Relaxed structures: Rh(111) on Ga2O3(0001) (corundum structure)

The metal film is strained to fit the substrate, and the learned potential PET-MAD placed it. DFT then relaxed the substrate's upper half and the film's two nearest planes, with the rest of the film rigid.

The substrate's slab alone (32 Ga and 48 O atoms), relaxed in r2SCAN+rVV10:
80
Lattice="9.949 0 0 -4.9745 8.6161 0 0 0 26.8329" pbc="T T F"
Ga -0.002 2.869 5.5
Ga 4.972 2.869 5.5
Ga -2.49 7.177 5.5
Ga 2.485 7.177 5.5
O 1.656 0.123 5.609
O 6.63 0.123 5.609
O 4.035 1.371 5.609
O 9.01 1.371 5.609
O 1.764 2.808 5.609
O 6.739 2.808 5.609
O -0.831 4.431 5.609
O 4.143 4.431 5.609
O 1.548 5.679 5.609
O 6.523 5.679 5.609
O -0.723 7.115 5.609
O 4.252 7.115 5.609
Ga 2.485 4.306 6.5
Ga 7.46 4.306 6.5
Ga -0.002 8.614 6.5
Ga 4.973 8.614 6.5
Ga 2.486 1.434 6.855
Ga 7.46 1.434 6.855
Ga -0.002 5.742 6.855
Ga 4.973 5.742 6.855
O 3.435 0.001 7.846
O 8.409 0.001 7.846
O 0.77 1.33 7.846
O 5.744 1.33 7.846
O 3.254 2.973 7.846
O 8.229 2.973 7.846
O 0.948 4.309 7.846
O 5.922 4.309 7.846
O -1.717 5.638 7.846
O 3.257 5.638 7.846
O 0.767 7.281 7.846
O 5.741 7.281 7.846
Ga 0 2.872 8.686
Ga 4.974 2.872 8.686
Ga -2.487 7.18 8.686
Ga 2.487 7.18 8.686
Ga 0 0 9.24
Ga 4.975 0 9.24
Ga -2.487 4.308 9.24
Ga 2.487 4.308 9.24
O -0.769 1.537 10.103
O 4.205 1.537 10.103
O 1.54 2.873 10.102
O 6.514 2.873 10.102
O -0.771 4.205 10.102
O 4.203 4.205 10.102
O -3.256 5.845 10.103
O 1.718 5.845 10.103
O -0.947 7.181 10.102
O 4.027 7.181 10.102
O -3.259 8.513 10.102
O 1.716 8.513 10.102
Ga 2.487 1.436 11.093
Ga 7.462 1.436 11.093
Ga 0 5.744 11.093
Ga 4.974 5.744 11.093
Ga 0 2.872 11.454
Ga 4.974 2.872 11.454
Ga -2.488 7.179 11.454
Ga 2.487 7.179 11.454
O 3.207 0.063 12.338
O 8.181 0.063 12.338
O 0.938 1.498 12.338
O 5.913 1.498 12.338
O 3.316 2.745 12.338
O 8.29 2.745 12.338
O 0.72 4.371 12.338
O 5.694 4.371 12.338
O -1.549 5.806 12.338
O 3.425 5.806 12.338
O 0.828 7.054 12.338
O 5.803 7.054 12.338
Ga 0 -0.001 12.436
Ga 4.974 -0.001 12.436
Ga -2.488 4.307 12.436
Ga 2.487 4.307 12.436

The strained film alone (52 Rh atoms), relaxed in r2SCAN+rVV10:
52
Lattice="9.949 0 0 -4.9745 8.6161 0 0 0 26.8329" pbc="T T F"
Rh 6.263 0.523 14.914
Rh 8.941 1.186 14.914
Rh 1.671 1.849 14.914
Rh 4.35 2.511 14.914
Rh 7.028 3.174 14.914
Rh -0.242 3.837 14.914
Rh 2.436 4.5 14.914
Rh 5.115 5.162 14.914
Rh -2.155 5.825 14.914
Rh 0.523 6.488 14.914
Rh 3.202 7.151 14.914
Rh -4.069 7.814 14.914
Rh -1.39 8.476 14.914
Rh 7.794 0.081 17.029
Rh 0.524 0.744 17.029
Rh 3.202 1.407 17.029
Rh 5.881 2.069 17.029
Rh -1.39 2.732 17.029
Rh 1.289 3.395 17.029
Rh 3.967 4.058 17.029
Rh 6.646 4.72 17.029
Rh -0.624 5.383 17.029
Rh 2.054 6.046 17.029
Rh 4.733 6.709 17.029
Rh -2.538 7.372 17.029
Rh 0.141 8.034 17.029
Rh 2.054 0.302 19.13
Rh 4.733 0.965 19.13
Rh 7.411 1.628 19.13
Rh 0.141 2.291 19.13
Rh 2.819 2.953 19.13
Rh 5.498 3.616 19.13
Rh -1.772 4.279 19.13
Rh 0.906 4.942 19.13
Rh 3.585 5.604 19.13
Rh 6.263 6.267 19.13
Rh -1.007 6.93 19.13
Rh 1.671 7.593 19.13
Rh 4.35 8.255 19.13
Rh 6.263 0.523 21.318
Rh 8.942 1.186 21.318
Rh 1.671 1.849 21.318
Rh 4.35 2.512 21.318
Rh 7.029 3.174 21.318
Rh -0.242 3.837 21.318
Rh 2.437 4.5 21.318
Rh 5.115 5.163 21.318
Rh -2.155 5.825 21.318
Rh 0.524 6.488 21.318
Rh 3.202 7.151 21.318
Rh -4.068 7.814 21.318
Rh -1.39 8.476 21.318
